Relaxed point defects in Sc2C3N6 (R-3c)

Each is one defect in a periodic cell, named by the atoms that it adds and removes. Nearby atoms may have rearranged, and its site needn't be the most stable one. Unless it was free, the lattice is the bulk crystal's, which may come from another functional.

One interstitial Cl atom (C18ClN36Sc12, net moment 1 μB), relaxed in r2SCAN with the lattice free:
67
Lattice="-0.0041 3.4674 -9.6423 -8.9248 5.2166 0.0017 17.8527 0.005 0.0096" pbc="T T T"
Sc -5.959 6.965 -9.612
Sc 5.958 6.955 -9.593
Sc 0.028 7.001 -9.53
N 7.145 5.528 -8.478
N 3.552 3.48 -8.432
N 9.563 3.513 -8.429
N 15.475 3.486 -8.449
N 1.202 5.574 -8.39
N 13.077 5.556 -8.414
N -1.82 6.629 -8.432
N 4.161 6.576 -8.415
N 10.095 6.597 -8.423
C 7.164 5.029 -7.359
C 3.87 3.652 -7.266
C 9.868 3.664 -7.256
C 15.855 3.773 -7.32
C 13.071 5.175 -7.253
C -2.146 6.803 -7.269
C 9.8 6.786 -7.254
C 1.179 5.184 -7.233
C 3.861 6.775 -7.248
N 7.25 4.536 -6.254
N -1.651 4.111 -6.22
N 4.162 3.867 -6.102
N 10.142 3.86 -6.088
N 1.212 4.795 -6.078
N 13.118 4.797 -6.096
N -2.499 6.924 -6.109
N 3.532 6.93 -6.084
N 9.486 6.931 -6.084
Sc -0.036 3.439 -4.895
Sc 5.93 3.439 -4.907
Sc 11.9 3.455 -4.876
Sc -2.978 5.212 -4.796
Sc 2.962 5.199 -4.778
Sc 8.875 5.192 -4.822
Cl 15.611 1.713 -4.564
N 5.407 1.722 -3.589
N 11.348 1.727 -3.588
N 7.688 3.847 -3.611
N -4.259 3.944 -3.552
N 1.728 3.879 -3.565
N -1.228 4.761 -3.566
N 10.666 4.771 -3.585
N 4.672 4.703 -3.542
N -0.135 1.659 -3.369
C 5.076 1.89 -2.427
C 11.03 1.9 -2.424
C -4.174 3.542 -2.406
C 1.791 3.53 -2.399
C 7.737 3.494 -2.444
C -6.879 5.015 -2.441
C -0.924 4.995 -2.407
C 4.997 4.987 -2.403
C -0.626 1.798 -2.244
N 4.771 2.105 -1.265
N 10.735 2.118 -1.261
N -4.14 3.141 -1.253
N 7.737 3.138 -1.279
N -6.55 5.219 -1.281
N 5.354 5.223 -1.259
N -1.093 1.994 -1.155
N 1.788 3.17 -1.231
N -0.593 5.187 -1.248
Sc 2.981 1.74 -0.085
Sc 8.929 1.748 -0.1
Sc 14.84 1.725 -0.044
